Relaxed crystal structures

MgNb2Ru4Sn (R-3m), relaxed in r2SCAN:
{"group": "R-3m", "cell": {"a": 4.444, "c": 21.801}, "sites": [["Mg", "3a", 0, 0, 0], ["Sn", "3b", 0, 0, 0.5], ["Nb", "6c", 0, 0, 0.2521], ["Ru", "6c", 0, 0, 0.124], ["Ru", "6c", 0, 0, 0.3738]]}

Hf2Ru4SnGe (R-3m), relaxed in r2SCAN:
{"group": "R-3m", "cell": {"a": 4.461, "c": 21.851}, "sites": [["Ge", "3a", 0, 0, 0], ["Sn", "3b", 0, 0, 0.5], ["Hf", "6c", 0, 0, 0.2515], ["Ru", "6c", 0, 0, 0.1226], ["Ru", "6c", 0, 0, 0.3731]]}

Nb2Fe4ZnSn (R-3m), relaxed in r2SCAN:
{"group": "R-3m", "cell": {"a": 4.328, "c": 21.264}, "sites": [["Zn", "3a", 0, 0, 0], ["Sn", "3b", 0, 0, 0.5], ["Nb", "6c", 0, 0, 0.252], ["Fe", "6c", 0, 0, 0.122], ["Fe", "6c", 0, 0, 0.372]]}

Hf2Os4SnGe (R-3m), relaxed in r2SCAN:
{"group": "R-3m", "cell": {"a": 4.497, "c": 21.969}, "sites": [["Ge", "3a", 0, 0, 0], ["Sn", "3b", 0, 0, 0.5], ["Hf", "6c", 0, 0, 0.2511], ["Os", "6c", 0, 0, 0.1224], ["Os", "6c", 0, 0, 0.3731]]}

ZnAl2SnSb4 (P-42m), relaxed in r2SCAN:
{"group": "P-42m", "cell": {"a": 6.255, "c": 6.23}, "sites": [["Zn", "1a", 0, 0, 0], ["Sn", "1d", 0.5, 0.5, 0], ["Al", "2f", 0.5, 0, 0.5], ["Sb", "4n", 0.2365, 0.2365, 0.2571]]}

ZnAl2SnSb4 (I-4), relaxed in r2SCAN:
{"group": "I-4", "cell": {"a": 6.244, "c": 12.494}, "sites": [["Al", "2a", 0, 0, 0], ["Sn", "2b", 0, 0, 0.5], ["Al", "2c", 0, 0.5, 0.25], ["Zn", "2d", 0, 0.5, 0.75], ["Sb", "8g", 0.2415, 0.237, 0.1318]]}

ZnAl2SnAs4 (I-4), relaxed in r2SCAN:
{"group": "I-4", "cell": {"a": 5.769, "c": 11.531}, "sites": [["Al", "2a", 0, 0, 0], ["Sn", "2b", 0, 0, 0.5], ["Al", "2c", 0, 0.5, 0.25], ["Zn", "2d", 0, 0.5, 0.75], ["As", "8g", 0.2377, 0.2384, 0.1312]]}

BeGa2SnAs4 (I-4), relaxed in r2SCAN:
{"group": "I-4", "cell": {"a": 5.657, "c": 11.28}, "sites": [["Ga", "2a", 0, 0, 0], ["Sn", "2b", 0, 0, 0.5], ["Ga", "2c", 0, 0.5, 0.25], ["Be", "2d", 0, 0.5, 0.75], ["As", "8g", 0.252, 0.2241, 0.1366]]}

ZnAl2SnAs4 (Pmn21), relaxed in r2SCAN:
{"group": "Pmn2_1", "cell": {"a": 8.145, "b": 7.036, "c": 6.707}, "sites": [["Al", "4b", 0.2501, 0.3365, 0], ["Zn", "2a", 0, 0.8349, 0.0023], ["Sn", "2a", 0, 0.1684, 0.5012], ["As", "2a", 0, 0.8185, 0.3701], ["As", "2a", 0, 0.1688, 0.8926], ["As", "4b", 0.2619, 0.3386, 0.3677]]}
